Relaxed structures from a DFT study of MoHCp2 adsorbed on Mo/N-terminated β-Mo2N(001)

They can include metastable forms and reference structures, such as a clean host or a free molecule. Learned potentials proposed many of the starting structures, and made any amorphous part.

A slab (C10H11Mo109N54), relaxed in rev-vdW-DF2 with the first 108 atoms held:
184
Lattice="12.7318 0 0 0 12.7318 0 0 0 27.5" pbc="T T F"
Mo 2.132 0 6
Mo 6.376 0 6
Mo 10.62 0 6
Mo 2.132 4.244 6
Mo 6.376 4.244 6
Mo 10.62 4.244 6
Mo 2.132 8.488 6
Mo 6.376 8.488 6
Mo 10.62 8.488 6
N 0.01 0 6.094
N 4.254 0 6.094
N 8.498 0 6.094
N 0.01 4.244 6.094
N 4.254 4.244 6.094
N 8.498 4.244 6.094
N 0.01 8.488 6.094
N 4.254 8.488 6.094
N 8.498 8.488 6.094
Mo 0.01 2.122 6.189
Mo 4.254 2.122 6.189
Mo 8.498 2.122 6.189
Mo 0.01 6.366 6.189
Mo 4.254 6.366 6.189
Mo 8.498 6.366 6.189
Mo 0.01 10.61 6.189
Mo 4.254 10.61 6.189
Mo 8.498 10.61 6.189
Mo 2.132 2.122 7.997
Mo 6.376 2.122 7.997
Mo 10.62 2.122 7.997
Mo 2.132 6.366 7.997
Mo 6.376 6.366 7.997
Mo 10.62 6.366 7.997
Mo 2.132 10.61 7.997
Mo 6.376 10.61 7.997
Mo 10.62 10.61 7.997
N 2.132 0 8.091
N 6.376 0 8.091
N 10.62 0 8.091
N 2.132 4.244 8.091
N 6.376 4.244 8.091
N 10.62 4.244 8.091
N 2.132 8.488 8.091
N 6.376 8.488 8.091
N 10.62 8.488 8.091
Mo 0.01 0 8.185
Mo 4.254 0 8.185
Mo 8.498 0 8.185
Mo 0.01 4.244 8.185
Mo 4.254 4.244 8.185
Mo 8.498 4.244 8.185
Mo 0.01 8.488 8.185
Mo 4.254 8.488 8.185
Mo 8.498 8.488 8.185
Mo 0.01 2.122 9.993
Mo 4.254 2.122 9.993
Mo 8.498 2.122 9.993
Mo 0.01 6.366 9.993
Mo 4.254 6.366 9.993
Mo 8.498 6.366 9.993
Mo 0.01 10.61 9.993
Mo 4.254 10.61 9.993
Mo 8.498 10.61 9.993
N 2.132 2.122 10.088
N 6.376 2.122 10.088
N 10.62 2.122 10.088
N 2.132 6.366 10.088
N 6.376 6.366 10.088
N 10.62 6.366 10.088
N 2.132 10.61 10.088
N 6.376 10.61 10.088
N 10.62 10.61 10.088
Mo 2.132 0 10.182
Mo 6.376 0 10.182
Mo 10.62 0 10.182
Mo 2.132 4.244 10.182
Mo 6.376 4.244 10.182
Mo 10.62 4.244 10.182
Mo 2.132 8.488 10.182
Mo 6.376 8.488 10.182
Mo 10.62 8.488 10.182
Mo 0.01 0 11.99
Mo 4.254 0 11.99
Mo 8.498 0 11.99
Mo 0.01 4.244 11.99
Mo 4.254 4.244 11.99
Mo 8.498 4.244 11.99
Mo 0.01 8.488 11.99
Mo 4.254 8.488 11.99
Mo 8.498 8.488 11.99
N 0.01 2.122 12.084
N 4.254 2.122 12.084
N 8.498 2.122 12.084
N 0.01 6.366 12.084
N 4.254 6.366 12.084
N 8.498 6.366 12.084
N 0.01 10.61 12.084
N 4.254 10.61 12.084
N 8.498 10.61 12.084
Mo 2.132 2.122 12.178
Mo 6.376 2.122 12.178
Mo 10.62 2.122 12.178
Mo 2.132 6.366 12.178
Mo 6.376 6.366 12.178
Mo 10.62 6.366 12.178
Mo 2.132 10.61 12.178
Mo 6.376 10.61 12.178
Mo 10.62 10.61 12.178
N 0.011 0.006 14.05
N 4.241 4.248 14.031
Mo 6.363 4.241 14.036
N 4.251 8.485 14.046
N 8.496 8.488 14.05
N 8.496 12.729 14.043
N 4.252 0.005 14.064
N 0 4.237 14.06
N 8.482 4.248 14.064
N 0.008 8.489 14.053
Mo 2.127 8.484 14.135
Mo 6.375 8.477 14.138
Mo 10.621 8.501 14.143
Mo 6.362 12.698 14.105
Mo 2.147 0.024 14.16
Mo 10.602 0.009 14.164
Mo 8.581 2.135 14.212
Mo 12.726 2.127 14.233
Mo 2.163 4.219 14.165
Mo 10.588 4.234 14.18
Mo 4.206 2.123 14.261
Mo 0.009 6.367 14.255
Mo 4.274 6.363 14.259
Mo 8.49 6.357 14.251
Mo 4.269 10.601 14.255
Mo 8.474 10.61 14.251
Mo 12.727 10.615 14.255
Mo 10.574 2.115 16.008
Mo 0.051 4.295 16.046
Mo 6.381 6.342 15.95
Mo 2.119 6.384 15.962
Mo 10.622 6.399 15.959
Mo 4.274 8.483 16.035
Mo 8.489 8.481 16.038
Mo 2.128 10.595 15.959
Mo 6.36 10.588 15.968
Mo 10.602 10.615 15.976
Mo 0.004 12.7 16.041
Mo 4.247 0.045 16.114
Mo 8.464 0.083 16.071
Mo 2.158 2.105 16.065
Mo 6.404 2.144 16.083
Mo 8.637 4.138 16.144
Mo 4.234 4.194 16.121
N 6.432 4.278 16.103
Mo 0.007 8.499 16.05
N 6.349 12.63 16.209
N 2.134 4.287 16.315
N 10.737 4.306 16.323
N 2.138 8.487 16.298
N 6.379 8.457 16.313
N 10.614 8.507 16.308
N 2.102 12.684 16.292
N 10.621 12.72 16.307
C 7.971 1.586 17.758
C 9.082 2.565 17.833
H 4.669 3.986 17.941
Mo 4.312 2.182 17.99
H 1.165 1.865 18.084
H 10.114 2.212 18.129
H 8.149 0.537 18.163
C 6.759 2.271 18.336
C 8.58 3.746 18.539
C 2.146 1.902 18.61
C 7.24 3.541 18.85
H 9.193 4.562 18.923
H 2.641 12.445 18.888
H 6.09 1.631 18.981
C 2.851 0.751 19.129
H 2.338 4.091 19.098
C 2.681 3.072 19.256
H 6.608 4.254 19.378
C 3.814 1.221 20.06
C 3.721 2.649 20.148
H 4.515 0.595 20.608
H 4.314 3.291 20.794

A slab (C10H11Mo109N54), relaxed in rev-vdW-DF2 with the first 108 atoms held:
184
Lattice="12.7318 0 0 0 12.7318 0 0 0 27.5" pbc="T T F"
Mo 2.132 0 6
Mo 6.376 0 6
Mo 10.62 0 6
Mo 2.132 4.244 6
Mo 6.376 4.244 6
Mo 10.62 4.244 6
Mo 2.132 8.488 6
Mo 6.376 8.488 6
Mo 10.62 8.488 6
N 0.01 0 6.094
N 4.254 0 6.094
N 8.498 0 6.094
N 0.01 4.244 6.094
N 4.254 4.244 6.094
N 8.498 4.244 6.094
N 0.01 8.488 6.094
N 4.254 8.488 6.094
N 8.498 8.488 6.094
Mo 0.01 2.122 6.189
Mo 4.254 2.122 6.189
Mo 8.498 2.122 6.189
Mo 0.01 6.366 6.189
Mo 4.254 6.366 6.189
Mo 8.498 6.366 6.189
Mo 0.01 10.61 6.189
Mo 4.254 10.61 6.189
Mo 8.498 10.61 6.189
Mo 2.132 2.122 7.997
Mo 6.376 2.122 7.997
Mo 10.62 2.122 7.997
Mo 2.132 6.366 7.997
Mo 6.376 6.366 7.997
Mo 10.62 6.366 7.997
Mo 2.132 10.61 7.997
Mo 6.376 10.61 7.997
Mo 10.62 10.61 7.997
N 2.132 0 8.091
N 6.376 0 8.091
N 10.62 0 8.091
N 2.132 4.244 8.091
N 6.376 4.244 8.091
N 10.62 4.244 8.091
N 2.132 8.488 8.091
N 6.376 8.488 8.091
N 10.62 8.488 8.091
Mo 0.01 0 8.185
Mo 4.254 0 8.185
Mo 8.498 0 8.185
Mo 0.01 4.244 8.185
Mo 4.254 4.244 8.185
Mo 8.498 4.244 8.185
Mo 0.01 8.488 8.185
Mo 4.254 8.488 8.185
Mo 8.498 8.488 8.185
Mo 0.01 2.122 9.993
Mo 4.254 2.122 9.993
Mo 8.498 2.122 9.993
Mo 0.01 6.366 9.993
Mo 4.254 6.366 9.993
Mo 8.498 6.366 9.993
Mo 0.01 10.61 9.993
Mo 4.254 10.61 9.993
Mo 8.498 10.61 9.993
N 2.132 2.122 10.088
N 6.376 2.122 10.088
N 10.62 2.122 10.088
N 2.132 6.366 10.088
N 6.376 6.366 10.088
N 10.62 6.366 10.088
N 2.132 10.61 10.088
N 6.376 10.61 10.088
N 10.62 10.61 10.088
Mo 2.132 0 10.182
Mo 6.376 0 10.182
Mo 10.62 0 10.182
Mo 2.132 4.244 10.182
Mo 6.376 4.244 10.182
Mo 10.62 4.244 10.182
Mo 2.132 8.488 10.182
Mo 6.376 8.488 10.182
Mo 10.62 8.488 10.182
Mo 0.01 0 11.99
Mo 4.254 0 11.99
Mo 8.498 0 11.99
Mo 0.01 4.244 11.99
Mo 4.254 4.244 11.99
Mo 8.498 4.244 11.99
Mo 0.01 8.488 11.99
Mo 4.254 8.488 11.99
Mo 8.498 8.488 11.99
N 0.01 2.122 12.084
N 4.254 2.122 12.084
N 8.498 2.122 12.084
N 0.01 6.366 12.084
N 4.254 6.366 12.084
N 8.498 6.366 12.084
N 0.01 10.61 12.084
N 4.254 10.61 12.084
N 8.498 10.61 12.084
Mo 2.132 2.122 12.178
Mo 6.376 2.122 12.178
Mo 10.62 2.122 12.178
Mo 2.132 6.366 12.178
Mo 6.376 6.366 12.178
Mo 10.62 6.366 12.178
Mo 2.132 10.61 12.178
Mo 6.376 10.61 12.178
Mo 10.62 10.61 12.178
Mo 6.367 4.239 14.018
N 8.495 4.229 14.04
N 4.244 4.25 14.034
N 4.251 8.488 14.047
N 8.497 12.724 14.04
N 0.015 0.007 14.051
N 4.252 0.004 14.063
N 0.01 4.239 14.06
N 0.009 8.489 14.055
Mo 2.127 8.479 14.138
Mo 6.376 8.482 14.136
N 8.496 8.475 14.052
Mo 10.62 8.488 14.14
Mo 6.365 12.674 14.078
Mo 2.151 0.026 14.169
Mo 10.608 0.004 14.154
Mo 0.004 2.123 14.237
Mo 8.595 2.133 14.238
Mo 2.162 4.219 14.18
Mo 10.6 4.233 14.17
Mo 8.479 10.6 14.243
Mo 4.218 2.127 14.261
Mo 0.016 6.366 14.262
Mo 4.247 6.368 14.258
Mo 8.498 6.352 14.261
Mo 0 10.615 14.259
Mo 4.267 10.606 14.255
Mo 6.361 6.369 15.939
Mo 6.417 2.131 16.022
Mo 10.518 2.122 16.039
Mo 0.024 4.274 16.048
Mo 2.119 6.374 15.972
Mo 10.624 6.391 15.974
Mo 4.259 8.489 16.038
Mo 8.485 8.48 16.043
Mo 2.125 10.6 15.963
Mo 6.359 10.595 15.962
Mo 10.604 10.607 15.974
Mo 0.01 12.704 16.043
Mo 8.494 0.04 16.072
Mo 4.261 0.068 16.114
Mo 2.175 2.112 16.079
Mo 4.247 4.204 16.122
N 6.405 4.294 16.066
Mo 8.551 4.291 16.104
Mo 0.017 8.5 16.053
N 6.372 12.642 16.178
N 2.121 4.279 16.331
N 10.686 4.288 16.298
N 2.136 8.486 16.305
N 6.372 8.47 16.309
N 10.614 8.498 16.3
N 2.117 12.688 16.303
N 10.642 12.708 16.292
C 8.115 1.37 17.874
H 4.745 4.005 17.933
Mo 4.447 2.188 17.996
H 1.282 1.88 18.11
C 9.391 2.105 18.095
C 6.954 2.289 18.165
H 8.028 0.318 18.263
C 8.994 3.457 18.479
C 7.617 3.583 18.481
C 2.276 1.907 18.617
H 10.185 1.599 18.663
H 9.688 4.235 18.8
H 7.064 4.469 18.792
H 2.772 12.444 18.855
H 6.251 1.899 18.975
C 2.991 0.746 19.105
H 2.465 4.083 19.148
C 2.81 3.062 19.287
C 3.962 1.2 20.037
C 3.857 2.626 20.161
H 4.667 0.565 20.57
H 4.452 3.259 20.814
